Relaxed surfaces of PtZn4 (Cmcm)

Miller indices refer to the conventional cell with roughly a = 3.8 Å, b = 19.1 Å, c = 3.8 Å. A slab's termination, or an adsorbate's site, needn't be the most stable one. Unless it was free, the lattice is the bulk crystal's, which may come from another functional.

A (151) slab (10 Pt and 40 Zn atoms), relaxed in r2SCAN:
50
Lattice="5.3546 0 0 1.1526 11.8154 0 0 0 23.0767" pbc="T T F"
Zn 4.509 4.126 6.899
Zn 3.184 1.711 6.967
Zn 1.809 4.092 6.987
Zn 3.111 6.509 6.977
Zn 5.797 6.53 6.989
Zn 4.422 8.855 6.971
Zn 3.021 11.209 7.004
Zn 5.746 11.214 7.019
Pt 0.504 1.767 7.251
Pt 1.751 8.857 7.255
Zn 0.598 0.221 9.321
Zn 1.906 2.622 9.288
Zn 4.523 2.675 9.301
Zn 3.172 4.981 9.297
Zn 5.831 4.995 9.314
Zn 1.806 7.268 9.3
Zn 3.144 9.704 9.31
Zn 5.755 9.692 9.314
Pt 3.284 0.281 9.372
Pt 4.471 7.331 9.384
Zn 4.63 1.076 11.519
Zn 0.532 3.444 11.521
Zn 4.508 5.812 11.549
Zn 3.125 8.182 11.542
Zn 5.836 8.18 11.535
Pt 1.782 10.533 11.504
Zn 4.453 10.549 11.528
Zn 1.922 1.103 11.556
Zn 3.179 3.471 11.558
Pt 1.825 5.829 11.573
Pt 4.525 4.265 13.705
Pt 4.49 9.031 13.693
Zn 0.548 1.925 13.788
Zn 3.286 1.871 13.776
Zn 1.856 4.325 13.755
Zn 3.206 6.67 13.762
Zn 5.818 6.658 13.767
Zn 1.8 9.093 13.776
Zn 3.13 11.367 13.763
Zn 5.789 11.381 13.78
Pt 1.95 2.78 15.825
Pt 1.855 7.505 15.821
Zn 0.645 0.454 16.09
Zn 4.624 2.835 16.11
Zn 3.215 5.148 16.057
Zn 0.586 5.153 16.073
Zn 4.539 7.507 16.105
Zn 3.164 9.832 16.088
Zn 5.85 9.852 16.099
Zn 3.3 0.421 16.177

A (131) slab (20 Pt and 80 Zn atoms), relaxed in r2SCAN:
100
Lattice="5.3546 0 0 2.454 21.067 0 0 0 26.5926" pbc="T T F"
Zn 3.141 8.06 7.273
Zn 5.896 8.055 7.27
Zn 1.846 5.782 7.494
Zn 5.746 16.29 7.669
Pt 4.528 5.945 7.831
Pt 3.093 16.257 7.849
Zn 4.456 14.019 7.895
Zn 1.785 14.053 7.901
Zn 0.512 3.636 8.004
Zn 3.214 3.659 8.009
Zn 5.854 11.829 8.247
Zn 1.898 1.415 8.315
Zn 4.545 1.423 8.429
Zn 3.136 11.843 8.371
Zn 4.517 9.638 8.941
Zn 3 20.297 8.863
Pt 1.83 9.615 8.954
Zn 4.398 18.046 9.173
Zn 7.069 17.995 9.198
Pt 5.683 20.343 9.154
Zn 3.181 7.241 9.719
Zn 5.889 7.255 9.724
Zn 3.164 15.393 10.145
Pt 5.827 15.392 10.134
Zn 4.561 4.882 10.168
Pt 1.872 4.966 10.205
Zn 4.507 13.129 10.529
Zn 1.829 13.159 10.543
Zn 0.566 2.692 10.642
Zn 3.222 2.703 10.648
Zn 4.638 0.424 11.035
Zn 3.195 10.87 10.956
Zn 5.853 10.903 10.963
Zn 1.894 0.465 11.053
Zn 5.8 19.079 11.4
Pt 3.121 19.155 11.375
Zn 1.861 8.638 11.534
Pt 4.536 8.597 11.568
Zn 4.481 16.83 11.905
Zn 7.174 16.84 11.889
Zn 5.894 6.249 12.149
Zn 3.227 6.255 12.147
Pt 3.166 14.475 12.6
Zn 5.848 14.467 12.556
Zn 1.91 3.959 12.705
Pt 4.575 3.98 12.712
Zn 1.858 12.153 13.044
Zn 3.277 1.66 13.132
Zn 4.52 12.184 13.077
Zn 0.581 1.708 13.177
Zn 4.476 20.378 13.415
Zn 3.199 9.934 13.549
Zn 5.892 9.903 13.516
Zn 7.135 20.427 13.461
Zn 3.147 18.128 13.888
Pt 5.836 18.107 13.88
Pt 1.891 7.612 13.993
Zn 4.564 7.62 14.037
Zn 4.518 15.838 14.444
Zn 7.184 15.832 14.446
Zn 3.237 5.247 14.703
Zn 5.931 5.257 14.688
Pt 5.876 13.489 15.025
Zn 3.196 13.449 15.058
Pt 1.936 2.932 15.217
Zn 4.612 3.008 15.193
Zn 0.708 0.555 15.54
Zn 3.319 0.595 15.557
Zn 1.862 11.217 15.637
Zn 4.559 11.183 15.629
Zn 7.189 19.384 15.945
Zn 3.227 8.927 16.049
Zn 4.491 19.395 15.951
Zn 5.905 8.958 16.064
Zn 1.893 6.693 16.447
Pt 3.185 17.12 16.387
Zn 5.85 17.205 16.424
Pt 4.585 6.695 16.458
Zn 1.876 14.846 16.873
Zn 4.523 14.832 16.869
Pt 4.729 1.744 17.438
Zn 0.659 4.041 17.419
Zn 3.342 4.092 17.394
Pt 3.227 12.472 17.639
Zn 2.057 1.79 17.73
Zn 5.895 12.449 17.651
Zn 1.921 10.244 18.221
Zn 5.867 20.664 18.163
Zn 4.557 10.258 18.346
Zn 3.159 20.672 18.278
Zn 7.197 18.428 18.584
Zn 4.545 18.451 18.588
Pt 1.964 5.83 18.744
Zn 3.272 8.033 18.692
Zn 5.955 8.068 18.698
Pt 5.884 16.142 18.762
Zn 4.665 5.797 18.923
Zn 3.211 16.305 19.099
Zn 1.916 14.027 19.32
Zn 4.515 14.032 19.322

A (110) slab (12 Pt and 48 Zn atoms), relaxed in r2SCAN:
60
Lattice="7.6771 0 0 3.8385 9.9158 0 0 0 24.8635" pbc="T T F"
Zn 6.698 2.347 6.845
Zn 5.166 0.461 7.277
Zn 0.286 0.328 7.579
Zn 10.176 8.314 7.631
Zn 2.787 1.076 7.774
Zn 8.649 6.305 7.782
Zn 2.868 4.45 7.913
Zn 7.415 8.57 7.877
Zn 6.701 4.545 7.986
Pt 4.704 2.752 8.312
Pt 8.666 2.722 8.35
Zn 4.894 8.063 8.47
Pt 2.942 6.59 9.422
Pt 6.722 6.647 9.436
Zn 4.815 4.855 9.719
Zn 8.648 4.793 9.878
Zn 6.679 2.686 10.045
Zn 2.887 2.789 10.15
Zn 4.771 0.876 10.227
Zn 0.978 0.899 10.286
Zn 10.591 9.04 10.542
Zn 6.731 9.03 10.626
Zn 8.684 7.227 11.037
Zn 4.818 7.169 11.128
Zn 6.7 5.095 11.543
Zn 2.92 5.108 11.596
Pt 4.801 3.185 11.918
Pt 8.627 3.153 11.922
Zn 6.723 1.259 12.236
Zn 2.885 1.258 12.277
Zn 8.658 9.363 12.549
Zn 4.82 9.362 12.59
Pt 6.742 7.436 12.908
Pt 2.916 7.468 12.904
Zn 8.623 5.513 13.23
Zn 4.843 5.526 13.283
Zn 6.726 3.452 13.698
Zn 2.859 3.393 13.789
Zn 4.812 1.59 14.2
Zn 0.953 1.58 14.284
Zn 10.566 9.721 14.54
Zn 6.773 9.744 14.599
Zn 8.656 7.831 14.676
Zn 4.864 7.935 14.781
Zn 2.895 5.828 14.948
Zn 6.729 5.766 15.107
Pt 4.821 3.973 15.39
Pt 8.602 4.031 15.404
Zn 6.65 2.557 16.356
Pt 6.84 7.868 16.514
Pt 10.555 7.899 16.476
Zn 4.842 6.075 16.84
Zn 4.128 2.05 16.949
Zn 8.676 6.17 16.913
Zn 2.894 4.315 17.044
Zn 8.756 9.544 17.052
Zn 7.419 0.377 17.247
Zn 1.368 2.306 17.195
Zn 2.538 0.244 17.549
Zn 4.845 8.273 17.981

A (010) slab (4 Pt and 16 Zn atoms), relaxed in r2SCAN:
20
Lattice="3.7333 0 0 0 3.8385 0 0 0 31.8055" pbc="T T F"
Zn 1.867 0.96 7.123
Zn 0 2.879 7.134
Zn 0 0.96 9.066
Pt 1.867 2.879 9.111
Zn 1.867 0.96 11.039
Zn 0 2.879 11.04
Pt 0 0.96 12.986
Zn 1.867 2.879 12.993
Zn 0 2.879 14.906
Zn 1.867 0.96 14.959
Zn 1.867 2.879 16.846
Zn 0 0.96 16.9
Zn 1.867 0.96 18.813
Pt 0 2.879 18.82
Zn 0 0.96 20.765
Zn 1.867 2.879 20.766
Pt 1.867 0.96 22.694
Zn 0 2.879 22.74
Zn 0 0.96 24.671
Zn 1.867 2.879 24.683
